Relaxed crystal structures

BaCoN (P63/mmc), relaxed in r2SCAN+rVV10:
{"group": "P6_3/mmc", "cell": {"a": 4.852, "c": 6.986}, "sites": [["Ba", "2c", "1/3", "2/3", 0.25], ["N", "2b", 0, 0, 0.25], ["Co", "2a", 0, 0, 0]]}

BaRhN (P63/mmc), relaxed in r2SCAN+rVV10:
{"group": "P6_3/mmc", "cell": {"a": 4.88, "c": 7.405}, "sites": [["Ba", "2c", "1/3", "2/3", 0.25], ["N", "2b", 0, 0, 0.25], ["Rh", "2a", 0, 0, 0]]}

BaRhN (P63/mmc), no spin, relaxed in r2SCAN+rVV10:
{"group": "P6_3/mmc", "cell": {"a": 4.88, "c": 7.405}, "sites": [["Ba", "2c", "1/3", "2/3", 0.25], ["Rh", "2a", 0, 0, 0], ["N", "2b", 0, 0, 0.25]]}

Ba2CoRhN2 (P-3m1), relaxed in r2SCAN+rVV10:
{"group": "P-3m1", "cell": {"a": 4.856, "c": 7.195}, "sites": [["Ba", "2d", "1/3", "2/3", 0.249], ["N", "2c", 0, 0, 0.2381], ["Co", "1a", 0, 0, 0], ["Rh", "1b", 0, 0, 0.5]]}

Ba2RhIrN2 (P-3m1), relaxed in r2SCAN+rVV10:
{"group": "P-3m1", "cell": {"a": 4.889, "c": 7.426}, "sites": [["Ba", "2d", "1/3", "2/3", 0.2557], ["N", "2c", 0, 0, 0.2446], ["Ir", "1a", 0, 0, 0], ["Rh", "1b", 0, 0, 0.5]]}

BaIrN (P63/mmc), relaxed in r2SCAN+rVV10:
{"group": "P6_3/mmc", "cell": {"a": 4.911, "c": 7.397}, "sites": [["Ba", "2c", "1/3", "2/3", 0.25], ["Ir", "2a", 0, 0, 0], ["N", "2b", 0, 0, 0.25]]}

Ba2PtOsN2 (P-3m1), relaxed in r2SCAN+rVV10:
{"group": "P-3m1", "cell": {"a": 4.906, "c": 7.505}, "sites": [["Ba", "2d", "1/3", "2/3", 0.2415], ["N", "2c", 0, 0, 0.2407], ["Os", "1a", 0, 0, 0], ["Pt", "1b", 0, 0, 0.5]]}

Ba2RhIrN2 (P42/mnm), relaxed in r2SCAN+rVV10:
{"group": "P4_2/mnm", "cell": {"a": 5.363, "c": 8.528}, "sites": [["Ba", "4d", 0, 0.5, 0.25], ["Ir", "2a", 0, 0, 0], ["Rh", "2b", 0, 0, 0.5], ["N", "4f", 0.2432, 0.2432, 0]]}

Ba2RhIrN2 (I4/mmm), relaxed in r2SCAN+rVV10:
{"group": "I4/mmm", "cell": {"a": 5.826, "c": 7.476}, "sites": [["Ba", "4d", 0, 0.5, 0.25], ["Ir", "2a", 0, 0, 0], ["Rh", "2b", 0, 0, 0.5], ["N", "4e", 0, 0, 0.2446]]}

Ba2RhIrN2 (P4/mmm), relaxed in r2SCAN:
{"group": "P4/mmm", "cell": {"a": 4.152, "c": 7.488}, "sites": [["Ba", "2h", 0.5, 0.5, 0.2515], ["Ir", "1a", 0, 0, 0], ["Rh", "1b", 0, 0, 0.5], ["N", "2g", 0, 0, 0.2442]]}

Ba2RhIrN2 (C2/m), relaxed in r2SCAN+rVV10:
{"group": "C2/m", "cell": {"a": 25.286, "b": 4.254, "c": 7.464, "beta": 90.07}, "sites": [["Ba", "4i", 0.5764, 0, 0.2542], ["Ba", "4i", 0.5843, 0, 0.7537], ["Ba", "4i", 0.7312, 0, 0.2439], ["Ir", "2a", 0, 0, 0], ["Rh", "2c", 0, 0, 0.5], ["Rh", "4i", 0.1584, 0, 0.001], ["Ir", "4i", 0.1589, 0, 0.5016], ["N", "4i", -0.0017, 0, 0.2445], ["N", "4i", 0.1573, 0, 0.2565], ["N", "4i", 0.1587, 0, 0.7454]]}
